Relaxed structures: P42/mnm MgF2(100) on F-43m ErNiSb(110)

2 cells of MgF2(100) on 1 of ErNiSb(110), with [010] along [1-10]; the film is strained by +3.3% and −3.6% in the plane and +0.8% along its normal. The learned potential PET-MAD placed the film on the substrate, for up to three pairs of terminations. DFT then relaxed up to 6 Å on each side of the interface, with the rest of the substrate held and the rest of the film rigid, and the same atoms of each slab alone.

The interface (10 Er, 32 F, 16 Mg, 10 Ni and 10 Sb atoms), relaxed in r2SCAN+rVV10:
78
Lattice="4.4206 0 0 0 6.2516 0 0 0 53.76" pbc="T T F"
Sb 2.21 0.061 6.832
Er 2.207 3.178 6.888
Ni 4.417 1.495 7.085
Sb 4.418 3.139 9.134
Er 0 0.001 9.159
Ni 2.21 4.662 9.153
Sb 2.21 0 11.398
Ni 0 1.563 11.398
Er 2.21 3.126 11.398
Er 0 0 13.608
Sb 0 3.126 13.608
Ni 2.21 4.689 13.608
Sb 2.21 0 15.819
Ni 0 1.563 15.819
Er 2.21 3.126 15.819
Er 0 0 18.029
Sb 0 3.126 18.029
Ni 2.21 4.689 18.029
Sb 2.21 0 20.239
Ni 0 1.563 20.239
Er 2.21 3.126 20.239
Sb 4.419 3.12 22.433
Ni 2.223 4.703 22.434
Er 0.017 6.247 22.466
Er 2.199 3.13 24.612
Sb 2.267 0.029 24.704
Ni 0.023 1.512 24.677
Ni 2.256 4.654 26.67
Sb 4.351 3.197 26.798
Er 0.258 0.079 27.023
F 1.462 1.24 28.662
F 1.233 4.991 28.868
Mg 2.095 3.12 29.243
Mg 2.29 6.238 29.858
F 3.243 1.586 30.367
F 3.222 4.63 30.37
F 1.002 3.099 30.959
F 0.971 0.014 31.2
Mg 0.032 1.597 31.911
Mg 0.047 4.643 31.886
F 3.486 6.242 32.731
F 3.548 3.126 32.778
F 1.319 1.576 33.379
F 1.321 4.668 33.367
Mg 2.236 3.122 34.242
Mg 2.236 6.248 34.242
F 3.121 1.556 35.13
F 3.121 4.682 35.13
F 0.909 3.119 35.664
F 0.909 6.245 35.664
Mg 0.026 1.559 36.553
Mg 0.026 4.685 36.553
F 3.563 3.124 37.444
F 3.563 6.25 37.444
F 1.35 1.563 37.979
F 1.35 4.689 37.979
Mg 2.236 3.122 38.867
Mg 2.236 6.248 38.867
F 3.121 1.556 39.754
F 3.121 4.682 39.754
F 0.909 3.119 40.289
F 0.909 6.245 40.289
Mg 0.026 1.559 41.178
Mg 0.026 4.685 41.178
F 3.538 3.121 42.054
F 3.538 6.247 42.054
F 1.323 1.558 42.643
F 1.323 4.684 42.643
Mg 2.237 3.121 43.511
Mg 2.237 6.246 43.511
F 3.18 1.557 44.361
F 3.18 4.683 44.361
F 1.023 3.122 45.042
F 1.023 6.248 45.042
Mg 4.382 1.557 45.878
Mg 4.382 4.683 45.878
F 3.758 3.119 46.816
F 3.758 6.245 46.816

The strained slab of P42/mnm MgF2(100) alone (32 F and 16 Mg atoms), relaxed in r2SCAN+rVV10:
48
Lattice="4.4206 0 0 0 6.2516 0 0 0 32" pbc="T T F"
F 1.628 1.584 6.909
F 1.628 4.709 6.909
Mg 2.262 0.021 7.831
Mg 2.262 3.147 7.831
F 3.326 1.584 8.667
F 3.326 4.71 8.666
F 1.063 0.021 9.348
F 1.063 3.147 9.348
Mg 0.121 1.584 10.192
Mg 0.121 4.71 10.192
F 3.627 0.021 11.065
F 3.627 3.147 11.065
F 1.419 1.584 11.654
F 1.419 4.71 11.654
Mg 2.327 0.022 12.532
Mg 2.327 3.148 12.532
F 3.212 1.581 13.419
F 3.212 4.707 13.419
F 1 0.019 13.954
F 1 3.145 13.954
Mg 0.117 1.585 14.843
Mg 0.117 4.71 14.843
F 3.653 0.024 15.733
F 3.653 3.15 15.733
F 1.44 1.588 16.269
F 1.44 4.714 16.269
Mg 2.327 0.022 17.157
Mg 2.327 3.148 17.157
F 3.212 1.581 18.044
F 3.212 4.707 18.044
F 1 0.019 18.579
F 1 3.145 18.579
Mg 0.117 1.585 19.468
Mg 0.117 4.71 19.468
F 3.629 0.021 20.344
F 3.629 3.147 20.344
F 1.413 1.583 20.933
F 1.413 4.709 20.933
Mg 2.328 0.02 21.801
Mg 2.328 3.146 21.801
F 3.271 1.583 22.651
F 3.271 4.708 22.651
F 1.114 0.022 23.332
F 1.114 3.147 23.332
Mg 0.052 1.582 24.168
Mg 0.052 4.708 24.168
F 3.849 0.019 25.105
F 3.849 3.144 25.105
